Relaxed structures: Zn0.125Cd0.875Se/MgSe on Zn0.125Cd0.875Se(001)

Each layer is strained to the substrate's lattice, and an alloy is one quasirandom cell.

A superlattice of the two layers (Cd20Mg24Se48Zn4), relaxed in r2SCAN:
96
Lattice="8.5659 0 0 0 8.5659 0 0 0 35.3516" pbc="T T T"
Cd 8.532 4.263 0.742
Cd 4.315 0.024 0.769
Zn 8.537 0.031 0.779
Cd 4.319 4.258 0.754
Se 2.031 0.007 2.143
Se 2.141 4.28 2.238
Se 6.534 0.118 2.255
Se 6.427 4.169 2.351
Cd 2.126 2.116 3.746
Zn 6.444 2.124 3.739
Cd 2.122 6.454 3.727
Cd 6.443 6.452 3.722
Se 4.397 2.128 5.152
Se 8.452 2.141 5.185
Se 0 6.423 5.288
Se 4.282 6.428 5.252
Cd 4.3 0.024 6.772
Cd 8.547 0.029 6.782
Cd 4.3 4.251 6.777
Cd 8.549 4.252 6.792
Se 2.141 0.007 8.311
Se 6.422 -0.001 8.343
Se 2.136 4.279 8.341
Se 6.429 4.283 8.371
Cd 2.111 2.126 9.893
Cd 6.45 2.125 9.904
Cd 2.107 6.444 9.906
Cd 6.446 6.44 9.913
Se 4.279 2.142 11.398
Se 4.283 6.424 11.43
Se 8.565 2.033 11.498
Se 8.551 6.544 11.53
Zn 8.541 0.027 12.947
Cd 8.541 4.273 12.938
Cd 4.308 0.017 12.964
Cd 4.313 4.266 12.959
Se 2.024 0.004 14.332
Se 6.54 0.115 14.429
Se 2.138 4.284 14.447
Se 6.433 4.173 14.54
Cd 2.123 2.108 15.943
Zn 6.454 2.116 15.921
Cd 2.117 6.463 15.929
Cd 6.45 6.459 15.908
Se 4.405 2.112 17.336
Se 8.451 2.131 17.392
Se 4.289 6.442 17.447
Se 8.561 6.431 17.505
Mg 4.31 0.022 18.843
Mg 4.309 4.253 18.801
Mg 8.544 0.025 18.869
Mg 8.545 4.254 18.851
Se 2.158 4.256 20.237
Se 2.151 0.023 20.259
Se 6.419 0.005 20.316
Se 6.413 4.273 20.292
Mg 2.148 2.144 21.719
Mg 6.422 2.145 21.74
Mg 2.148 6.418 21.673
Mg 6.422 6.417 21.722
Se 0.016 6.421 23.134
Se 4.271 6.422 23.142
Se 0.008 2.142 23.156
Se 4.279 2.141 23.164
Mg 0.005 4.287 24.584
Mg 4.28 4.287 24.586
Mg 0.005 8.559 24.584
Mg 4.281 8.559 24.586
Se 2.143 4.283 26.02
Se 6.426 4.284 26.014
Se 2.144 8.564 26.026
Se 6.425 8.564 26.019
Mg 2.147 2.144 27.457
Mg 6.421 2.144 27.456
Mg 2.147 6.42 27.456
Mg 6.42 6.42 27.455
Se 0.002 2.147 28.883
Se 4.282 2.154 28.903
Se 0.002 6.418 28.876
Se 4.282 6.411 28.897
Mg 0.004 4.287 30.322
Mg 0.005 8.561 30.301
Mg 4.277 8.562 30.316
Mg 4.277 4.287 30.366
Se 2.134 8.552 31.745
Se 6.43 8.559 31.722
Se 2.117 4.297 31.799
Se 6.447 4.29 31.777
Mg 2.111 2.118 33.186
Mg 6.452 2.117 33.167
Mg 2.107 6.449 33.238
Mg 6.45 6.449 33.193
Se 4.29 2.137 34.53
Se 8.556 2.021 34.647
Se 4.301 6.428 34.586
Se 8.537 6.549 34.703
